Relaxed structures from a DFT study of a C dangling bond (backed by three Si) near the interface of SiO2 on the polar faces of 4H-SiC (model 3)

They can include metastable forms and reference structures, such as a clean host or a free molecule. Learned potentials proposed many of the starting structures, and made any amorphous part.

A periodic cell (C182H15O124Si238, net moment 1 μB), relaxed in HSE06:
559
Lattice="10.6704 11.089 0 -11.524 11.089 0 -0.2774 0.1456 26.3739" pbc="T T T"
C 4.112 4.496 0.613
C 3.271 7.481 0.593
C 3.69 15.586 0.609
C 2.842 18.578 0.594
C -0.973 3.013 0.741
C -5.592 9.648 0.684
C 5.504 9.642 0.689
C -3.491 11.881 0.677
C 7.601 11.876 0.684
C 4.599 12.615 0.708
C -1.397 14.104 0.739
C -4.395 14.856 0.688
C 6.705 14.855 0.682
C 0.032 0.054 0.759
C 1.949 2.183 0.752
C 1.148 5.221 0.756
C -1.806 5.968 0.802
C -4.788 6.712 0.767
C 6.306 6.708 0.773
C 0.33 8.173 0.8
C -2.589 8.979 0.823
C 8.508 8.98 0.821
C -8.693 10.413 0.836
C 2.408 10.412 0.837
C -0.392 11.144 0.755
C 1.527 13.273 0.754
C 0.724 16.311 0.754
C -2.231 17.06 0.798
C -0.097 19.263 0.801
C -6.492 12.62 0.876
Si -7.825 13.849 1.239
Si 3.283 13.842 1.242
Si 0.72 3.498 1.348
Si -2.254 4.244 1.33
Si 2.858 5.741 1.274
Si -6.09 7.943 1.305
Si 5.006 7.939 1.311
Si -6.917 10.872 1.286
Si 4.183 10.884 1.288
Si -1.753 12.355 1.283
Si 9.34 12.353 1.286
Si -4.77 13.123 1.326
Si 6.306 13.117 1.316
Si 0.297 14.588 1.347
Si -2.679 15.335 1.328
Si -5.684 16.069 1.313
Si 5.417 16.072 1.307
Si 2.435 16.832 1.271
Si -0.11 6.457 1.377
Si -3.072 7.206 1.357
Si 2.026 8.659 1.377
Si -0.872 9.447 1.415
Si -3.925 10.186 1.371
Si 7.171 10.181 1.376
Si -0.536 17.547 1.376
Si -3.5 18.294 1.355
Si 1.597 19.749 1.381
Si -1.299 20.535 1.416
Si -9.903 11.635 1.629
Si 1.196 11.634 1.627
C 0.742 3.499 3.238
C -2.247 4.237 3.222
C 2.88 5.731 3.184
C -3.085 7.216 3.239
C -6.091 7.941 3.201
C 5.005 7.94 3.205
C -3.934 10.163 3.242
C 7.163 10.161 3.246
C -6.934 10.882 3.211
C 4.165 10.887 3.202
C -1.795 12.366 3.205
C 9.299 12.365 3.207
C -4.79 13.113 3.218
C 6.297 13.111 3.204
C -7.809 13.853 3.178
C 3.292 13.851 3.168
C 0.318 14.588 3.236
C -2.672 15.327 3.221
C -5.67 16.068 3.201
C 5.429 16.069 3.196
C 2.455 16.821 3.181
C -3.511 18.305 3.237
C -0.101 6.46 3.258
C 2.037 8.666 3.263
C -0.923 9.427 3.289
C -0.528 17.549 3.257
C 1.609 19.755 3.266
C -1.35 20.515 3.29
C -9.913 11.632 3.418
C 1.186 11.632 3.417
Si 2.451 4.005 3.835
Si -3.525 5.475 3.84
Si 4.579 6.215 3.836
Si 5.871 11.387 3.849
Si -3.08 13.601 3.846
Si 8.009 13.598 3.84
Si -6.091 14.345 3.824
Si 5.006 14.345 3.82
Si 2.03 15.091 3.83
Si -3.952 16.564 3.841
Si 4.154 17.305 3.832
Si 0.307 1.793 3.911
Si -0.537 4.737 3.865
Si 1.607 6.945 3.874
Si -1.375 7.697 3.883
Si -4.378 8.433 3.851
Si 6.719 8.432 3.852
Si -7.359 9.165 3.868
Si 3.739 9.169 3.864
Si 0.766 9.886 3.948
Si -2.22 10.653 3.875
Si 8.876 10.652 3.877
Si -5.225 11.386 3.851
Si -8.183 12.137 3.89
Si 2.916 12.138 3.888
Si -0.117 12.883 3.91
Si -0.961 15.826 3.864
Si 1.18 18.033 3.874
Si -1.802 18.785 3.883
Si 0.338 20.975 3.949
C 2.459 4.002 5.736
C -3.522 5.476 5.734
C 4.584 6.217 5.731
C -4.378 8.428 5.742
C 6.719 8.427 5.744
C -5.225 11.383 5.742
C 5.872 11.383 5.741
C -3.086 13.602 5.74
C 8.008 13.601 5.737
C -6.084 14.345 5.721
C 5.014 14.345 5.719
C 2.034 15.09 5.732
C -3.949 16.564 5.735
C 4.158 17.306 5.728
C 0.318 1.788 5.788
C -0.527 4.74 5.756
C 1.61 6.952 5.765
C -1.379 7.696 5.771
C -7.36 9.172 5.76
C 3.738 9.174 5.757
C 0.76 9.901 5.819
C -2.23 10.648 5.766
C 8.867 10.647 5.766
C -8.197 12.134 5.774
C 2.902 12.135 5.772
C -0.107 12.877 5.787
C -0.953 15.829 5.756
C 1.183 18.04 5.764
C -1.806 18.784 5.771
C 0.332 20.99 5.821
Si -4.801 13.111 6.349
Si 6.295 13.111 6.348
Si -5.66 16.073 6.349
Si 5.437 16.072 6.347
Si 0.756 3.514 6.386
Si -2.235 4.243 6.356
Si 2.886 5.722 6.376
Si -0.097 6.465 6.388
Si -3.091 7.2 6.366
Si -6.084 7.935 6.371
Si 5.012 7.936 6.371
Si 2.04 8.669 6.411
Si -0.955 9.415 6.412
Si -3.942 10.148 6.37
Si 7.155 10.148 6.37
Si -6.927 10.893 6.383
Si 4.171 10.894 6.383
Si -9.914 11.642 6.405
Si 1.184 11.642 6.404
Si -1.811 12.373 6.385
Si 9.284 12.373 6.384
Si -7.784 13.863 6.369
Si 3.314 13.863 6.368
Si 0.331 14.604 6.385
Si -2.661 15.333 6.358
Si 2.46 16.81 6.374
Si -0.523 17.554 6.388
Si -3.518 18.289 6.367
Si 1.613 19.757 6.411
Si -1.382 20.504 6.413
C -2.226 4.248 8.236
C -3.083 7.203 8.248
C -4.803 13.107 8.23
C 6.293 13.107 8.229
C -7.791 13.861 8.249
C 3.307 13.861 8.248
C -2.652 15.337 8.237
C -5.662 16.074 8.233
C 5.435 16.074 8.232
C -3.51 18.292 8.249
C 0.761 3.514 8.273
C 2.883 5.724 8.265
C -0.09 6.475 8.277
C -6.087 7.932 8.258
C 5.009 7.933 8.258
C 2.036 8.675 8.298
C -0.952 9.419 8.301
C -3.94 10.139 8.255
C 7.157 10.139 8.256
C -6.935 10.891 8.263
C 4.163 10.891 8.263
C -9.919 11.643 8.297
C 1.179 11.643 8.296
C -1.807 12.368 8.257
C 9.289 12.368 8.257
C 0.336 14.603 8.272
C 2.456 16.813 8.263
C -0.516 17.564 8.277
C 1.608 19.763 8.298
C -1.379 20.508 8.302
Si -3.941 3.752 8.83
Si -4.368 14.842 8.831
Si 2.041 2.283 8.917
Si -0.951 3.003 8.871
Si 4.152 4.489 8.885
Si 1.181 5.239 8.911
Si -1.797 5.979 8.877
Si -4.788 6.711 8.863
Si 6.308 6.712 8.864
Si 3.307 7.438 8.921
Si 0.33 8.196 8.944
Si -2.653 8.914 8.917
Si -5.652 9.656 8.881
Si 5.445 9.656 8.882
Si -8.639 10.401 8.915
Si 2.458 10.402 8.915
Si -0.534 11.146 8.929
Si 10.562 11.146 8.929
Si -3.515 11.87 8.858
Si 7.582 11.87 8.858
Si -6.521 12.625 8.868
Si 4.576 12.625 8.868
Si 1.615 13.372 8.916
Si -1.377 14.092 8.871
Si 3.726 15.577 8.884
Si 0.754 16.328 8.91
Si -2.224 17.068 8.877
Si 2.88 18.527 8.92
Si -0.097 19.285 8.944
Si -3.08 20.004 8.918
C -0.949 2.992 10.748
C -3.935 3.754 10.691
C -4.779 6.715 10.738
C -3.521 11.858 10.727
C 7.576 11.857 10.727
C -6.531 12.624 10.749
C 4.566 12.624 10.749
C -1.375 14.081 10.748
C -4.362 14.844 10.691
C -5.206 17.804 10.739
C -0.115 0.066 10.837
C 4.144 4.49 10.776
C 1.176 5.243 10.808
C -1.778 5.984 10.759
C 3.298 7.433 10.828
C -2.641 8.904 10.828
C -5.655 9.65 10.763
C 5.442 9.649 10.764
C -8.642 10.407 10.807
C 2.455 10.407 10.807
C -0.541 11.155 10.837
C -9.479 13.379 10.823
C 1.619 13.379 10.822
C 3.717 15.578 10.775
C 0.749 16.332 10.807
C -2.205 17.073 10.76
C 2.871 18.522 10.827
C -3.068 19.993 10.829
C 0.337 8.211 10.862
C -0.09 19.3 10.862
Si -2.217 4.247 11.3
Si -5.224 4.986 11.295
Si -4.802 13.11 11.271
Si 6.294 13.11 11.272
Si -2.643 15.337 11.3
Si -5.65 16.075 11.295
Si 0.738 3.518 11.405
Si -3.074 7.158 11.428
Si -6.074 7.919 11.382
Si 5.023 7.918 11.383
Si -3.943 10.138 11.378
Si 7.154 10.138 11.379
Si -6.926 10.892 11.384
Si 4.172 10.892 11.385
Si -9.918 11.65 11.432
Si 1.179 11.65 11.433
Si -1.858 12.383 11.42
Si 9.239 12.383 11.42
Si 0.312 14.607 11.405
Si -3.501 18.247 11.429
Si 2.871 5.703 11.471
Si -0.086 6.48 11.458
Si -9.047 8.699 11.488
Si 2.05 8.699 11.488
Si -0.948 9.439 11.509
Si -7.763 13.869 11.463
Si 3.334 13.869 11.463
Si 2.445 16.792 11.47
Si -0.513 17.569 11.458
Si -1.375 20.528 11.51
C -2.188 4.26 13.12
C -5.241 4.992 13.107
C -4.808 13.089 13.079
C 6.289 13.089 13.079
C -2.615 15.349 13.121
C -5.668 16.081 13.108
C 0.708 3.525 13.283
C -6.068 7.885 13.253
C 5.029 7.884 13.255
C -3.956 10.113 13.251
C 7.141 10.113 13.252
C -6.906 10.888 13.266
C 4.192 10.888 13.268
C -9.917 11.685 13.313
C 1.18 11.686 13.314
C -1.914 12.396 13.344
C 9.183 12.396 13.344
C 0.282 14.615 13.283
C 2.864 5.682 13.429
C -0.061 6.495 13.376
C -3.069 7.109 13.351
C -9.014 8.729 13.421
C 2.083 8.729 13.423
C -7.727 13.877 13.441
C 3.37 13.877 13.441
C 2.437 16.771 13.427
C -0.488 17.583 13.376
C -3.496 18.198 13.352
C -0.942 9.467 13.468
C -1.368 20.555 13.468
Si 0.238 1.803 13.83
Si -2.816 2.661 13.843
Si -4.355 8.355 13.828
Si 6.742 8.354 13.829
Si -5.198 11.426 13.759
Si 5.9 11.427 13.762
Si -0.189 12.893 13.831
Si -3.243 13.75 13.843
Si -0.584 4.768 13.879
Si -3.561 5.269 13.863
Si 4.633 6.142 13.853
Si -8.163 12.119 13.909
Si 2.935 12.119 13.909
Si -5.874 14.395 13.872
Si 5.223 14.395 13.872
Si -1.011 15.857 13.88
Si -3.988 16.357 13.863
Si 4.206 17.232 13.85
Si 2.389 3.919 14.03
Si 1.651 7.004 14.03
Si -1.383 7.689 14.003
Si -7.239 9.166 13.952
Si 3.859 9.166 13.954
Si -2.32 10.667 13.986
Si 8.778 10.666 13.986
Si 1.962 15.009 14.029
Si 1.224 18.093 14.028
Si -1.81 18.778 14.003
Si -10.289 10.001 14.059
Si 0.807 10.001 14.059
C -3.935 3.736 15.084
C -4.361 14.824 15.085
O 0.089 1.876 15.441
O -5.072 11.648 15.373
O 6.032 11.652 15.377
O -0.339 12.968 15.441
O -0.89 4.841 15.509
O -6.242 5.939 15.46
O 4.856 5.935 15.463
H -1.403 7.66 15.485
O -4.385 8.252 15.452
O 6.712 8.251 15.453
O -8.103 11.937 15.53
O 2.994 11.936 15.531
O -1.317 15.931 15.511
H -1.829 18.749 15.485
O -6.861 9.142 15.581
O 4.237 9.143 15.583
O -2.639 10.683 15.619
O 8.461 10.679 15.62
O 2.048 3.641 15.66
O 1.77 7.207 15.666
O -10.083 10.255 15.703
O 1.011 10.255 15.703
O 1.622 14.731 15.659
O 1.343 18.297 15.665
H -3.931 3.73 16.169
H -4.358 14.817 16.169
Si -3.987 11.102 16.437
Si 7.116 11.1 16.44
Si 1.011 2.657 16.505
Si -5.539 8.741 16.474
Si 5.558 8.741 16.475
Si 0.585 13.747 16.504
Si -9.128 11.267 16.584
Si 1.967 11.267 16.584
Si -0.583 4.894 17.093
Si 4.713 6.044 17.058
Si -1.007 15.983 17.096
Si 4.285 17.135 17.055
Si 1.865 6.766 17.221
Si 1.438 17.858 17.219
O -4.792 9.947 17.258
O 6.305 9.946 17.259
O -9.823 12.547 17.321
O 1.274 12.548 17.32
O 0.003 3.44 17.497
O 0.592 5.879 17.49
O 3.179 5.885 17.476
O -5.874 7.528 17.486
O 5.222 7.528 17.486
O -3.62 12.286 17.451
O 7.493 12.276 17.46
O -0.42 14.53 17.499
O 0.166 16.971 17.491
O 2.752 16.976 17.474
O -8.38 10.545 17.806
O 2.71 10.544 17.808
O -6.018 15.945 17.787
O 5.074 15.943 17.779
O -1.767 5.502 18.021
O -2.188 16.586 18.031
O 1.828 7.854 18.416
O 1.404 18.947 18.413
Si -3.92 12.746 18.947
Si 7.181 12.749 18.95
O -4.479 14.26 18.996
O 6.607 14.257 18.981
Si -5.787 15.189 19.194
Si 5.3 15.184 19.184
Si -1.469 6.278 19.441
O -0.581 7.651 19.428
Si -8.508 10.539 19.419
Si 2.577 10.541 19.42
Si -1.895 17.373 19.446
O -1.002 18.742 19.427
O -7.044 14.269 19.63
O 4.044 14.262 19.618
Si 0.917 8.221 19.718
O -4.996 11.77 19.675
O 6.11 11.768 19.679
Si 0.495 19.314 19.716
O -9.928 9.834 19.833
O 1.159 9.832 19.833
O -2.524 12.661 19.763
O 8.57 12.697 19.779
O -7.257 9.622 19.91
O 3.83 9.63 19.916
O -2.919 6.693 20
O -3.346 17.804 19.985
O -8.449 12.034 20.056
O 2.63 12.036 20.057
O -5.101 5.213 20.314
O -5.514 16.311 20.321
O -0.687 5.182 20.357
O -1.128 16.286 20.386
O -5.22 7.861 20.516
O 5.871 7.873 20.496
Si -4.32 6.547 20.777
Si -7.669 13.274 20.757
Si 3.419 13.275 20.751
Si -4.744 17.657 20.767
Si -6.315 8.937 21.032
Si 4.776 8.941 21.029
O 1.369 7.63 21.168
O 0.945 18.721 21.166
Si -5.24 11.691 21.285
Si 5.854 11.692 21.288
Si -2.457 12.741 21.369
Si 8.623 12.784 21.385
O -5.505 10.161 21.735
O 5.587 10.162 21.738
O -6.49 12.632 21.664
O 4.598 12.63 21.656
O -8.592 14.144 21.75
O 2.505 14.154 21.745
O -1.679 3.191 21.819
Si -0.739 4.496 21.816
O -2.055 14.227 21.795
Si -1.166 15.563 21.827
O -7.281 8.147 22.046
O 3.817 8.135 22.039
O -1.409 11.695 21.998
O 9.689 11.756 22.016
O -3.915 12.324 21.963
O 7.172 12.335 21.972
O 2.796 5.701 22.092
O 2.377 16.802 22.097
Si 2.477 7.278 22.296
O -4.4 17.491 22.343
Si 2.05 18.378 22.299
O 0.7 4.14 22.424
O -3.983 6.353 22.352
O 0.282 15.247 22.437
Si 2.298 4.255 22.618
Si 1.881 15.354 22.62
O -1.445 5.56 22.786
O -1.914 16.563 22.827
O -2.312 9.591 23.278
O 8.742 9.655 23.278
Si -2.847 5.971 23.425
Si -3.288 17.089 23.432
Si -1.594 11.032 23.451
Si 9.494 11.077 23.46
O 2.036 7.591 23.861
O 1.599 18.698 23.86
O -11.232 11.046 24.128
O -0.126 11.046 24.124
O 2.692 4.19 24.203
O 2.291 15.283 24.201
O -2.48 7.246 24.324
O -2.827 18.377 24.272
Si -3.035 8.727 24.438
Si -3.448 19.829 24.433
O -3.315 4.865 24.477
O -4.642 8.667 24.527
O -2.518 11.87 24.463
O 8.592 11.935 24.479
O -3.851 16.075 24.525
O 6.473 8.604 24.552
O -6.277 15.153 24.636
O 4.856 15.242 24.618
O -7.137 9.12 24.7
O 3.98 9.087 24.698
O -5.173 11.146 24.694
O 5.969 11.08 24.682
O 6.667 13.497 24.684
O -4.308 13.554 24.669
O 4.082 6.381 24.77
O 3.646 17.502 24.771
Si 3.903 4.799 25.116
Si -7.928 7.74 25.057
Si 3.181 7.712 25.056
Si 3.488 15.919 25.114
Si -5.72 9.702 25.202
Si 5.397 9.656 25.211
Si -3.94 12.094 25.197
Si 7.156 12.074 25.207
Si -4.785 14.968 25.211
Si 6.327 14.959 25.202
Si -10.709 11.488 25.579
Si 0.394 11.488 25.576
O 1.354 1.968 25.73
O 0.935 13.058 25.729
O -2.539 9.396 25.813
O 8.556 9.414 25.812
O -9.365 10.552 25.805
O 1.742 10.557 25.804
H -1.215 3.181 26.018
H 0.816 5.359 26.032
H -5.046 6.863 26.047
H 4.33 12.743 25.984
H -1.64 14.273 26.016
H 0.39 16.449 26.03
H -2.054 6.133 26.087
H 6.048 6.852 26.053
H 0.05 8.329 26.078
H -2.478 17.225 26.083
H -0.376 19.42 26.079
